Relaxed structures from a DFT study of an O vacancy in a stack of amorphous ZrO2 between TiN(001) electrodes with 5.2 more O per nm²

They can include metastable forms and reference structures, such as a clean host or a free molecule. Learned potentials proposed many of the starting structures, and made any amorphous part.

A periodic cell (N65O117Ti65Zr52), relaxed in r2SCAN:
299
Lattice="10.79 0 0 0 10.79 0 -0.3467 -0.4592 28.3002" pbc="T T T"
Ti 5.046 5.845 0.015
Ti 6.692 8.285 0.006
N 10.407 0.416 0.083
N 7.936 2.076 0.101
N 1.299 2.936 0.124
N 5.458 3.749 0.143
N 9.615 4.561 0.132
N 2.943 5.456 0.088
N 7.119 6.231 0.122
N 0.464 7.149 0.055
N 8.764 8.722 0.093
N 6.26 10.384 0.085
N 3.775 1.265 0.208
N 4.589 7.893 0.22
N 2.13 9.531 0.24
Ti 4.191 9.948 0.15
N 8.348 0.035 2.123
N 10.016 2.496 2.13
N 3.364 3.344 2.139
N 0.885 4.99 2.118
Ti 0.463 7.102 2.127
N 2.54 7.486 2.141
N 6.681 8.314 2.149
Ti 8.812 8.774 2.124
Ti 10.43 0.426 2.152
N 1.703 0.85 2.177
Ti 3.738 1.287 2.227
N 5.858 1.68 2.153
Ti 7.964 2.104 2.182
Ti 1.273 2.892 2.195
Ti 5.476 3.748 2.214
N 7.527 4.158 2.168
Ti 9.61 4.559 2.164
Ti 2.95 5.401 2.208
N 5.033 5.814 2.165
Ti 7.103 6.227 2.205
N 9.186 6.656 2.158
Ti 4.601 7.879 2.232
N 0.05 9.162 2.239
Ti 2.084 9.575 2.243
N 4.191 9.984 2.219
Ti 6.282 10.407 2.219
N 0.634 6.959 4.103
N 8.591 8.859 4.097
Ti 9.171 6.625 4.216
Ti 8.344 0.029 4.295
N 10.429 0.419 4.307
N 3.781 1.259 4.337
Ti 5.852 1.685 4.295
N 7.933 2.093 4.297
Ti 10.017 2.516 4.303
N 1.297 2.924 4.318
Ti 3.365 3.335 4.32
N 5.447 3.758 4.316
Ti 7.537 4.165 4.332
N 9.595 4.599 4.31
Ti 0.874 4.991 4.292
N 2.963 5.403 4.312
Ti 5.047 5.83 4.301
N 7.135 6.246 4.339
Ti 2.542 7.486 4.317
N 4.617 7.898 4.341
Ti 6.68 8.319 4.258
Ti 4.206 9.978 4.294
N 6.267 10.403 4.312
Ti 1.705 0.849 4.372
Ti 0.036 9.147 4.359
N 2.103 9.563 4.366
O 9.952 7.844 5.43
Ti 7.937 2.086 6.401
N 10.012 2.503 6.446
Ti 1.287 2.932 6.426
Ti 5.425 3.737 6.411
Ti 2.953 5.425 6.418
Ti 6.233 10.397 6.428
N 8.348 0.002 6.45
Ti 10.434 0.452 6.468
N 1.73 0.872 6.507
Ti 3.81 1.252 6.451
N 5.863 1.683 6.457
N 3.361 3.338 6.484
N 7.506 4.139 6.478
Ti 9.592 4.575 6.505
N 0.868 5.014 6.484
N 5.023 5.814 6.464
Ti 7.131 6.215 6.513
N 2.524 7.487 6.501
Ti 4.656 7.915 6.473
N 6.704 8.302 6.47
Ti 8.68 8.724 6.529
Ti 2.192 9.575 6.482
N 4.213 9.977 6.459
Ti 0.442 7.04 6.572
N 0.203 9.318 6.673
N 9.043 6.488 6.87
N 10.392 0.475 8.492
N 3.818 1.269 8.516
N 7.936 2.07 8.499
N 5.418 3.745 8.492
N 9.606 4.475 8.503
N 2.953 5.417 8.522
N 4.63 7.867 8.459
N 8.756 8.797 8.493
N 6.254 10.429 8.467
N 1.283 2.927 8.614
N 7.044 6.147 8.578
N 0.459 7.066 8.565
Ti 8.314 0.073 8.7
Ti 1.745 0.865 8.697
Ti 3.388 3.363 8.73
Ti 7.536 4.058 8.681
Ti 2.588 7.478 8.726
Ti 0.007 9.194 8.671
N 2.223 9.594 8.689
Ti 5.803 1.712 8.797
Ti 0.863 5.003 8.788
Ti 5.023 5.78 8.781
Ti 10.009 2.491 8.88
Ti 9.022 6.675 8.997
Ti 6.691 8.312 9.081
Ti 4.39 9.937 9.129
O 8.117 0.092 10.513
O 1.534 0.858 10.527
O 7.618 3.871 10.534
O 7.777 7.632 10.456
O 5.615 8.989 10.462
O 0.034 9.294 10.518
O 5.883 1.917 10.611
O 3.292 3.261 10.591
O 0.965 4.886 10.606
O 5.121 5.857 10.599
O 2.686 7.672 10.569
O 10.034 2.523 10.702
O 9.304 5.868 10.671
O 3.879 10.532 10.877
Zr 2.031 9.629 11.175
Zr 1.344 2.879 11.338
Zr 7.278 5.677 11.543
Zr 7.872 1.988 11.675
Zr 9.146 9.478 11.893
Zr 3.882 6.697 12.134
Zr 4.615 2.774 12.264
Zr 10.574 5.738 12.257
Zr 5.426 9.918 12.348
O 10.113 7.726 12.472
O 7.298 9.063 12.529
O 9.246 0.585 12.562
O 6.195 4.059 12.623
O 2.571 1.974 12.726
O 3.742 8.672 12.728
O 6.168 1.022 12.878
O 3.664 4.699 12.93
O 1.778 6.711 12.882
O 6.025 6.711 12.868
O 1.073 9.957 12.895
O 0.845 4.065 13.003
O 8.668 5.284 13.066
O 8.346 2.614 13.563
O 4.014 0.023 13.948
Zr 2.041 0.643 14.209
Zr 0.399 8.268 14.167
O 9.24 9.321 14.152
O 4.692 2.795 14.29
O 3.946 6.64 14.284
Zr 5.353 5.01 14.438
Zr 2.078 5.243 14.352
Zr 7.38 8.028 14.426
O 5.796 9.189 14.426
O 0.084 6.144 14.485
Zr 9.109 0.874 14.575
O 0.26 1.48 14.65
Zr 8.367 4.217 14.949
Zr 3.834 8.726 14.965
Zr 5.404 1.066 15.132
O 7.083 6.074 15.063
O 1.951 9.451 15.163
O 7.335 0.77 15.732
O 6.619 3.768 15.8
O 2.419 1.515 15.998
O 9.252 2.609 16.014
O 1.042 4.207 16.022
O 2.116 6.687 15.954
O -0.185 8.12 16.067
O 4.272 4.916 16.254
O 9.737 0.038 16.46
O 9.155 5.386 16.489
O 7.353 8.237 16.539
O 4.522 10.293 16.462
Zr 0.53 2.341 16.634
O 4.597 7.729 16.586
Zr 0.234 6.151 16.704
O 4.825 1.991 16.831
Zr 3.39 6.354 17.546
Zr 8.384 1.046 17.636
Zr 5.463 3.7 17.648
Zr 0.043 9.447 17.609
Zr 8.025 6.592 17.728
O 1.089 0.443 17.811
Zr 5.671 9.048 17.789
Zr 3.273 0.989 17.908
O 9.948 7.426 18.237
O 9.948 2.247 18.446
O 1.421 5.929 18.412
O 6.932 -0.143 18.471
O 1.882 2.654 18.501
O 7.205 2.656 18.459
O 6.568 5.42 18.547
O 1.79 8.745 18.491
O 4.008 4.809 18.731
O 4.442 10.291 19.016
O 9.63 10.355 19.036
O 4.418 7.622 19.05
O 7.132 7.964 19.11
O 4.436 2.251 19.2
O 9.212 5.279 19.189
Zr 0.407 1.218 19.715
O 2.353 0.411 19.946
Zr 2.912 3.676 20.019
Zr 8.178 3.732 19.97
Zr 0.041 6.522 19.965
Zr 3.028 9.056 20.023
Zr 5.932 0.917 20.165
Zr 5.887 6.688 20.424
Zr 8.198 9.371 20.494
O 8 0.705 20.757
O 9.995 8.217 20.75
O 6.445 2.75 20.983
O 1.64 7.656 21.009
O 6.206 9.757 20.981
O 1.292 2.576 21.107
O 1.727 5.103 21.089
O 9.518 2.878 21.23
O 7.219 5.11 21.224
O 4.537 5.319 21.344
O 0.206 0.237 21.593
O 10.016 5.581 21.635
O 7.276 7.587 21.61
O 4.363 7.829 21.597
O 3.685 2.946 21.7
O 4.671 0.66 21.821
Zr 2.643 1.105 21.997
O 2.742 9.782 21.989
Zr 2.869 6.354 22.332
Zr 0.486 8.945 22.326
Zr 5.564 3.797 22.429
Zr 0.29 4.04 22.405
O 8.894 9.745 22.447
Zr 9.042 1.14 22.5
Zr 8.258 6.214 22.748
Zr 5.01 9.566 22.651
O 7.732 2.387 23.501
O 9.986 7.638 23.539
O 1.91 7.754 23.572
O 10.4 2.502 23.679
O 6.7 5.109 23.728
O 2.126 1.822 23.839
O 1.469 5.148 23.784
O 9.537 4.946 24.03
O 3.979 5.691 23.971
O 6.613 9.934 23.963
O 1.06 10.102 24.008
O 4.884 2.88 24.065
O 7.523 7.401 24.294
O 3.955 -0.206 24.359
O 9.438 0.282 24.416
O 4.639 8.231 24.385
Zr 8.598 9.183 24.475
Zr 8.631 3.33 24.938
Zr 5.702 6.532 24.912
Zr 0.467 1.059 24.965
Zr 2.466 9.035 25.039
Zr 3.801 1.754 25.158
Zr -0.233 6.425 25.254
Zr 2.733 5.154 25.569
Zr 5.644 9.813 25.774
O 9.969 8.268 25.998
O 2.01 7.093 26.197
O 2.019 1.136 26.318
O 9.821 2.176 26.289
O 7.225 3.635 26.341
O 0.704 4.768 26.301
O 7.755 10.089 26.311
O 5.329 1.014 26.402
O 3.172 3.346 26.356
O 4.63 5.604 26.427
O 8.967 5.894 26.375
O 6.171 7.886 26.471
O 0.838 9.944 26.504
O 3.756 9.414 26.604
Ti -0.234 8.813 27.734
Ti 1.442 0.33 27.955
Ti 7.161 3.683 28.104
Ti 0.543 4.535 28.147
Ti 8.823 6.189 28.141
Ti 7.97 10.331 28.108
Ti 9.692 2.066 28.155
Ti 5.495 1.237 28.281
Ti 2.987 2.89 28.259
Ti 2.179 7.068 28.292

A periodic cell (N65O117Ti65Zr52), relaxed in r2SCAN:
299
Lattice="10.79 0 0 0 10.79 0 -0.3467 -0.4592 28.3002" pbc="T T T"
Ti 5.044 5.856 0.016
Ti 2.506 7.523 0.021
Ti 6.694 8.267 0.002
N 10.393 0.422 0.083
N 7.942 2.075 0.094
N 1.297 2.943 0.128
N 5.459 3.756 0.137
N 9.619 4.558 0.139
N 2.935 5.463 0.107
N 7.113 6.236 0.119
N 0.464 7.149 0.075
N 8.782 8.72 0.091
Ti 4.18 9.946 0.138
N 6.256 10.391 0.075
N 3.768 1.277 0.193
N 4.595 7.898 0.219
N 2.136 9.533 0.238
N 5.854 1.702 2.126
N 10.019 2.504 2.136
N 3.356 3.358 2.138
N 0.879 5.007 2.144
N 9.2 6.642 2.131
Ti 8.852 8.751 2.124
N 8.359 0.02 2.162
Ti 10.432 0.417 2.158
N 1.693 0.857 2.174
Ti 3.739 1.295 2.218
Ti 7.951 2.118 2.184
Ti 1.27 2.91 2.202
Ti 5.464 3.768 2.204
N 7.533 4.162 2.161
Ti 9.607 4.57 2.175
Ti 2.935 5.407 2.219
N 5.025 5.827 2.168
Ti 7.145 6.2 2.205
Ti 0.462 7.092 2.185
N 2.527 7.486 2.168
Ti 4.574 7.887 2.231
N 6.7 8.317 2.163
N 0.064 9.16 2.189
Ti 2.059 9.585 2.236
N 4.179 9.98 2.201
Ti 6.318 10.442 2.162
N 8.935 8.617 4.123
N 6.095 10.545 4.093
Ti 6.674 8.275 4.182
Ti 8.338 -0.009 4.334
N 10.405 0.432 4.304
N 3.767 1.284 4.327
Ti 5.857 1.711 4.279
N 7.941 2.077 4.302
Ti 10.014 2.506 4.302
N 1.291 2.925 4.322
Ti 3.352 3.356 4.316
N 5.441 3.766 4.315
Ti 7.535 4.186 4.323
N 9.602 4.584 4.306
Ti 0.874 4.998 4.323
N 2.951 5.425 4.325
Ti 5.038 5.834 4.306
N 7.108 6.263 4.338
Ti 9.187 6.649 4.272
N 0.477 7.072 4.318
Ti 2.549 7.498 4.335
Ti 4.18 9.991 4.279
Ti 1.703 0.854 4.363
N 4.643 7.916 4.357
Ti 0.061 9.154 4.357
N 2.121 9.569 4.357
O 7.416 9.493 5.415
Ti 3.789 1.268 6.448
Ti 7.952 2.111 6.428
Ti 1.298 2.948 6.422
Ti 5.427 3.758 6.42
Ti 2.941 5.431 6.433
Ti 0.43 7.057 6.443
Ti 10.431 0.464 6.454
N 1.72 0.859 6.498
N 5.867 1.678 6.457
N 10.028 2.532 6.452
N 3.364 3.349 6.482
N 7.522 4.16 6.48
Ti 9.609 4.596 6.451
N 0.881 5.004 6.485
N 5.023 5.812 6.477
Ti 7.116 6.231 6.51
N 9.161 6.67 6.456
N 2.53 7.493 6.503
Ti 4.67 7.893 6.542
Ti 8.727 8.671 6.519
N 0.037 9.147 6.492
Ti 2.19 9.569 6.467
N 4.227 9.969 6.468
Ti 6.197 10.425 6.546
N 8.462 0.202 6.618
N 6.613 8.116 6.91
N 10.435 0.472 8.487
N 3.817 1.289 8.513
N 7.956 2.11 8.527
N 5.418 3.756 8.494
N 9.607 4.565 8.466
N 2.952 5.425 8.525
N 4.554 7.847 8.52
N 8.798 8.775 8.49
N 6.25 10.476 8.489
N 1.287 2.93 8.606
N 7.118 6.119 8.597
N 0.405 7.062 8.558
Ti 0.006 9.143 8.646
N 2.184 9.584 8.65
Ti 8.377 0.104 8.689
Ti 1.713 0.852 8.687
Ti 3.375 3.347 8.735
Ti 7.562 4.107 8.689
Ti 2.565 7.482 8.727
Ti 5.802 1.747 8.813
Ti 0.849 5.046 8.765
Ti 5.002 5.768 8.805
Ti 10.025 2.519 8.855
Ti 6.722 8.265 9.025
Ti 9.085 6.677 9.082
Ti 4.407 9.915 9.142
O 5.633 8.995 10.435
O 8.124 0.101 10.52
O 1.532 0.857 10.52
O 7.629 3.887 10.546
O 7.833 7.634 10.458
O 0.02 9.29 10.481
O 5.887 1.934 10.624
O 3.297 3.27 10.595
O 0.961 4.885 10.596
O 5.141 5.869 10.618
O 2.643 7.675 10.579
O 10.04 2.536 10.68
O 9.323 5.86 10.706
O 3.868 10.518 10.867
Zr 2.01 9.633 11.163
Zr 1.35 2.885 11.327
Zr 7.288 5.679 11.566
Zr 7.897 1.973 11.655
Zr 9.133 9.459 11.877
Zr 3.868 6.7 12.139
Zr 4.625 2.78 12.277
Zr 10.607 5.731 12.285
Zr 5.432 9.917 12.328
O 10.156 7.729 12.449
O 7.293 9.048 12.523
O 9.261 0.567 12.559
O 6.207 4.072 12.648
O 2.579 1.972 12.717
O 3.762 8.665 12.725
O 6.177 1.014 12.876
O 3.68 4.7 12.942
O 1.797 6.692 12.887
O 6.052 6.7 12.916
O 1.076 9.957 12.885
O 0.867 4.058 13.008
O 8.678 5.305 13.096
O 8.368 2.61 13.548
O 4.012 0.018 13.937
O 9.237 9.297 14.141
Zr 2.046 0.646 14.2
Zr 0.403 8.272 14.165
O 4.697 2.782 14.293
O 3.949 6.647 14.286
Zr 5.371 5.026 14.445
Zr 2.104 5.233 14.375
Zr 7.377 8.032 14.432
O 5.803 9.208 14.426
O 0.103 6.144 14.486
Zr 9.112 0.867 14.567
O 0.262 1.473 14.649
Zr 8.372 4.201 14.951
Zr 3.842 8.729 14.962
Zr 5.407 1.05 15.123
O 7.094 6.093 15.144
O 1.955 9.447 15.149
O 7.338 0.768 15.726
O 6.618 3.765 15.794
O 2.42 1.513 15.994
O 9.254 2.6 16.009
O 1.053 4.202 16.023
O 2.121 6.689 15.959
O -0.186 8.118 16.062
O 4.254 4.907 16.238
O 9.731 0.028 16.453
O 9.175 5.357 16.491
O 7.355 8.271 16.542
O 4.515 10.287 16.459
Zr 0.532 2.337 16.631
O 4.607 7.723 16.583
Zr 0.236 6.151 16.705
O 4.829 1.977 16.826
Zr 3.392 6.353 17.546
Zr 8.381 1.041 17.629
Zr 5.457 3.689 17.639
Zr 0.032 9.442 17.607
Zr 7.999 6.584 17.673
O 1.083 0.438 17.805
Zr 5.668 9.046 17.791
Zr 3.271 0.983 17.902
O 9.934 7.416 18.222
O 9.943 2.242 18.441
O 1.417 5.928 18.414
O 6.927 -0.144 18.472
O 1.876 2.649 18.497
O 7.201 2.654 18.451
O 6.553 5.423 18.519
O 1.781 8.742 18.488
O 4.002 4.799 18.72
O 4.41 7.619 19.049
O 4.436 10.288 19.014
O 9.621 10.354 19.032
O 7.127 7.951 19.098
O 4.43 2.246 19.193
O 9.2 5.273 19.181
Zr 0.401 1.214 19.71
O 2.347 0.406 19.941
Zr 2.905 3.674 20.015
Zr 8.177 3.728 19.962
Zr 0.023 6.517 19.954
Zr 3.019 9.051 20.019
Zr 5.925 0.912 20.162
Zr 5.887 6.684 20.413
Zr 8.19 9.363 20.486
O 9.99 8.214 20.74
O 7.991 0.697 20.757
O 6.439 2.745 20.979
O 1.633 7.65 21.004
O 6.198 9.747 20.975
O 1.286 2.572 21.101
O 1.721 5.095 21.09
O 9.513 2.871 21.225
O 7.21 5.107 21.212
O 4.529 5.314 21.334
O 0.202 0.234 21.59
O 10.006 5.574 21.63
O 7.275 7.582 21.604
O 4.359 7.823 21.596
O 3.679 2.94 21.693
O 4.664 0.652 21.817
Zr 2.636 1.1 21.99
O 2.732 9.776 21.986
Zr 2.864 6.351 22.326
Zr 0.481 8.94 22.319
Zr 5.555 3.792 22.421
Zr 0.283 4.036 22.402
O 8.894 9.738 22.441
Zr 9.035 1.134 22.495
Zr 5.003 9.56 22.649
Zr 8.25 6.206 22.742
O 7.726 2.383 23.497
O 9.979 7.633 23.533
O 1.905 7.749 23.569
O 10.394 2.497 23.675
O 6.686 5.11 23.717
O 2.117 1.813 23.833
O 1.459 5.144 23.786
O 9.526 4.94 24.027
O 3.972 5.692 23.97
O 6.611 9.928 23.958
O 1.046 10.091 24.01
O 4.868 2.88 24.059
O 7.519 7.395 24.291
O 3.949 -0.209 24.357
O 9.424 0.281 24.414
O 4.637 8.227 24.385
Zr 8.6 9.174 24.465
Zr 8.63 3.319 24.934
Zr 5.696 6.529 24.909
Zr 0.456 1.052 24.96
Zr 2.451 9.025 25.041
Zr 3.787 1.754 25.153
Zr -0.241 6.421 25.251
Zr 2.726 5.16 25.568
Zr 5.64 9.812 25.768
O 9.973 8.266 25.997
O 2 7.093 26.2
O 2.004 1.143 26.314
O 9.822 2.175 26.29
O 7.229 3.641 26.338
O 0.701 4.769 26.31
O 7.756 10.087 26.307
O 5.329 1.018 26.388
O 3.164 3.35 26.359
O 4.621 5.61 26.429
O 8.978 5.893 26.385
O 6.175 7.887 26.471
O 0.833 9.945 26.51
O 3.752 9.413 26.596
Ti -0.236 8.8 27.746
Ti 1.433 0.338 27.952
Ti 7.988 -0.452 28.088
Ti 7.17 3.696 28.103
Ti 9.688 2.067 28.159
Ti 0.533 4.546 28.151
Ti 8.845 6.201 28.155
Ti 5.492 1.264 28.259
Ti 2.976 2.892 28.26

A periodic cell (N65O117Ti65Zr52), relaxed in r2SCAN:
299
Lattice="10.79 0 0 0 10.79 0 -0.3467 -0.4592 28.3002" pbc="T T T"
Ti 5.054 5.887 0.019
Ti 2.501 7.563 0.025
Ti 6.699 8.313 0.017
N 10.403 0.462 0.078
N 7.936 2.113 0.096
N 1.297 2.981 0.117
N 5.463 3.786 0.134
N 9.616 4.594 0.133
N 2.94 5.496 0.094
N 7.109 6.268 0.126
N 0.461 7.19 0.07
N 8.775 8.764 0.116
N 6.262 10.417 0.091
N 3.777 1.303 0.199
N 4.598 7.933 0.227
N 2.141 9.569 0.239
Ti 4.198 9.979 0.151
N 8.357 0.058 2.127
Ti 10.431 0.46 2.148
N 5.863 1.713 2.147
N 10.012 2.538 2.121
N 3.364 3.385 2.13
N 0.874 5.046 2.127
N 9.186 6.697 2.144
N 1.703 0.889 2.162
Ti 3.748 1.326 2.215
Ti 7.964 2.126 2.174
Ti 1.268 2.945 2.189
Ti 5.474 3.799 2.2
N 7.528 4.198 2.164
Ti 9.594 4.604 2.164
Ti 2.939 5.445 2.203
N 5.028 5.858 2.159
Ti 7.118 6.275 2.218
Ti 0.455 7.138 2.176
N 2.527 7.525 2.156
Ti 4.598 7.907 2.235
N 6.698 8.355 2.162
Ti 8.816 8.803 2.161
N 0.049 9.198 2.195
Ti 2.064 9.616 2.236
N 4.198 10.015 2.216
Ti 6.309 10.429 2.213
Ti 9.199 6.699 4.238
Ti 8.334 0.058 4.275
N 10.426 0.478 4.276
Ti 1.724 0.878 4.343
N 3.784 1.299 4.319
Ti 5.849 1.724 4.28
N 7.935 2.137 4.284
Ti 10.017 2.558 4.27
N 1.294 2.962 4.295
Ti 3.363 3.364 4.294
N 5.446 3.794 4.308
Ti 7.537 4.207 4.306
N 9.594 4.628 4.299
Ti 0.856 5.049 4.292
N 2.944 5.45 4.293
Ti 5.038 5.857 4.282
N 7.115 6.28 4.307
N 0.457 7.119 4.298
Ti 2.513 7.537 4.299
N 4.62 7.937 4.335
Ti 6.712 8.362 4.268
N 8.768 8.772 4.279
Ti 0.035 9.183 4.344
N 2.126 9.606 4.336
Ti 4.22 10.026 4.284
N 6.278 10.436 4.304
O 9.186 6.711 6.343
N 8.34 0.073 6.413
Ti 10.423 0.531 6.381
Ti 3.811 1.282 6.424
N 5.858 1.721 6.433
Ti 7.927 2.12 6.396
N 10.008 2.554 6.422
Ti 1.285 2.974 6.379
N 3.363 3.366 6.445
Ti 5.452 3.8 6.423
N 0.858 5.035 6.429
Ti 2.962 5.457 6.393
Ti 7.039 6.309 6.358
Ti 0.507 7.093 6.399
N 6.699 8.362 6.406
Ti 8.734 8.871 6.387
N 0.055 9.194 6.44
Ti 2.173 9.604 6.422
N 4.206 10.008 6.439
Ti 6.244 10.397 6.422
N 1.723 0.888 6.463
N 7.52 4.221 6.457
Ti 9.597 4.528 6.451
N 5.044 5.866 6.457
N 2.52 7.528 6.46
Ti 4.626 7.948 6.483
N 10.403 0.502 8.429
N 5.402 3.765 8.447
N 9.607 4.571 8.437
N 2.834 5.433 8.416
N 7.458 6.427 8.405
N 8.819 8.883 8.368
N 6.286 10.436 8.45
N 3.82 1.293 8.479
N 7.941 2.143 8.469
N 0.408 7.103 8.499
N 4.575 7.87 8.459
Ti 1.741 0.868 8.637
N 1.279 2.941 8.564
Ti -0.001 9.269 8.575
N 2.175 9.604 8.603
Ti 8.336 0.129 8.674
Ti 3.346 3.316 8.714
Ti 7.554 4.199 8.742
Ti 0.885 5.009 8.744
Ti 2.477 7.537 8.696
Ti 5.803 1.765 8.771
Ti 4.84 5.785 8.846
Ti 10.02 2.525 8.853
Ti 6.899 8.344 9.106
Ti 4.465 9.882 9.112
Ti 9.283 6.829 9.164
N 6.732 5.978 9.527
O 5.711 8.962 10.441
O 0.008 9.268 10.442
O 8.133 0.11 10.478
O 1.54 0.84 10.478
O 4.388 5.581 10.505
O 2.528 7.701 10.544
O 8.145 7.974 10.456
O 5.858 1.933 10.588
O 3.266 3.164 10.573
O 7.739 3.756 10.576
O 0.986 4.867 10.591
O 10.116 2.511 10.657
O 9.348 5.922 10.727
O 3.902 10.461 10.826
Zr 2.002 9.655 11.14
Zr 1.353 2.846 11.329
Zr 7.819 1.921 11.705
Zr 7.33 5.518 11.655
Zr 9.163 9.412 11.863
Zr 3.738 6.636 12.104
Zr 4.588 2.681 12.261
Zr -0.134 5.682 12.291
Zr 5.436 9.793 12.337
O 5.768 6.553 12.431
O 9.23 0.553 12.546
O 10.098 7.675 12.55
O 6.209 3.984 12.583
O 7.329 8.989 12.604
O 2.598 1.877 12.712
O 3.722 8.641 12.706
O 6.132 0.927 12.814
O 1.06 9.909 12.883
O 0.929 4.013 13.023
O 3.642 4.593 13.021
O 8.873 4.973 13.001
O 1.751 6.675 12.98
O 8.233 2.51 13.637
O 4.018 -0.046 13.965
Zr 2.051 0.582 14.215
Zr 0.447 8.204 14.194
O 9.299 9.354 14.205
O 4.797 2.716 14.287
O 3.987 6.617 14.286
Zr 5.346 5.001 14.365
Zr 2.104 5.152 14.442
O 0.066 6.056 14.54
O 7.175 6.154 14.529
O 5.823 9.155 14.465
Zr 9.142 0.85 14.564
O 0.287 1.473 14.631
Zr 7.545 8.146 14.565
Zr 8.435 4.203 14.92
Zr 3.865 8.672 14.953
Zr 5.429 0.969 15.123
O 1.97 9.406 15.164
O 7.369 0.694 15.745
O 6.645 3.994 15.818
O 2.443 1.482 15.998
O 9.278 2.625 16.007
O 2.094 6.676 15.959
O 1.032 4.17 16.074
O -0.193 8.088 16.084
O 4.209 4.875 16.201
O 9.804 0.068 16.478
O 9.05 5.493 16.463
O 4.524 10.26 16.495
Zr 0.534 2.268 16.648
O 4.606 7.691 16.601
O 7.361 8.136 16.619
Zr 0.21 6.109 16.72
O 4.898 1.967 16.812
Zr 3.381 6.333 17.545
Zr 8.395 1.009 17.65
Zr 5.486 3.701 17.61
Zr 0.076 9.427 17.623
O 1.131 0.416 17.831
Zr 5.664 9.005 17.823
Zr 3.312 0.972 17.905
Zr 8.096 6.563 17.92
O 10.001 7.421 18.29
O 9.973 2.206 18.439
O 7.23 2.637 18.43
O 1.44 5.906 18.416
O 6.945 -0.181 18.479
O 1.904 2.632 18.507
O 1.814 8.724 18.509
O 4.04 4.794 18.712
O 6.616 5.356 18.652
O 4.462 10.272 19.041
O 9.643 10.319 19.035
O 4.431 7.599 19.07
O 4.454 2.232 19.184
O 9.279 5.246 19.2
O 7.133 7.956 19.174
Zr 0.435 1.212 19.73
O 2.378 0.401 19.964
Zr 2.939 3.66 20.01
Zr 8.163 3.715 19.973
Zr 0.11 6.511 20.008
Zr 3.045 9.049 20.048
Zr 5.945 0.9 20.166
Zr 5.885 6.674 20.48
Zr 8.216 9.367 20.523
O 8.019 0.707 20.743
O 10.003 8.193 20.786
O 6.455 2.75 20.958
O 1.659 7.657 21.029
O 6.228 9.759 21.008
O 1.318 2.574 21.112
O 1.752 5.104 21.074
O 9.535 2.874 21.214
O 7.263 5.097 21.265
O 4.565 5.306 21.379
O 0.209 0.234 21.596
O 4.373 7.827 21.616
O 3.715 2.942 21.691
O 10.052 5.582 21.661
O 7.27 7.582 21.657
O 4.698 0.666 21.831
Zr 2.674 1.108 22.01
O 2.764 9.785 22.009
Zr 0.49 8.944 22.349
Zr 0.318 4.032 22.414
Zr 2.883 6.341 22.357
Zr 9.048 1.153 22.495
Zr 5.612 3.776 22.451
O 8.905 9.754 22.461
Zr 5.022 9.57 22.672
Zr 8.287 6.221 22.778
O 7.717 2.422 23.463
O 9.999 7.653 23.569
O 1.926 7.758 23.58
O 10.394 2.51 23.671
O 2.12 1.833 23.837
O 1.515 5.125 23.769
O 6.719 5.117 23.756
O 3.997 5.721 23.994
O 6.623 9.953 23.976
O 1.051 10.106 24.021
O 4.884 2.886 24.07
O 9.551 4.96 24.066
O 7.542 7.415 24.317
O 3.957 -0.183 24.361
O 9.424 0.315 24.42
O 4.653 8.252 24.401
Zr 8.602 9.205 24.5
Zr 8.618 3.343 24.927
Zr 5.719 6.552 24.93
Zr 0.464 1.073 24.969
Zr 2.465 9.043 25.053
Zr 3.792 1.771 25.172
Zr -0.255 6.457 25.311
Zr 2.733 5.189 25.582
Zr 5.652 9.84 25.786
O 9.96 8.314 26.024
O 2 7.13 26.205
O 2.011 1.176 26.32
O 9.82 2.209 26.282
O 7.231 3.669 26.337
O 0.703 4.806 26.312
O 7.759 10.117 26.322
O 5.334 1.043 26.401
O 3.173 3.38 26.356
O 4.629 5.639 26.438
O 8.953 5.943 26.409
O 6.184 7.916 26.482
O 0.84 9.979 26.513
O 3.76 9.445 26.606
Ti -0.238 8.848 27.765
Ti 1.441 0.364 27.961
Ti 7.979 -0.434 28.123
Ti 9.692 2.103 28.15
Ti 7.168 3.729 28.105
Ti 0.531 4.578 28.162
Ti 8.834 6.245 28.187
Ti 5.5 1.286 28.279
Ti 2.98 2.926 28.26
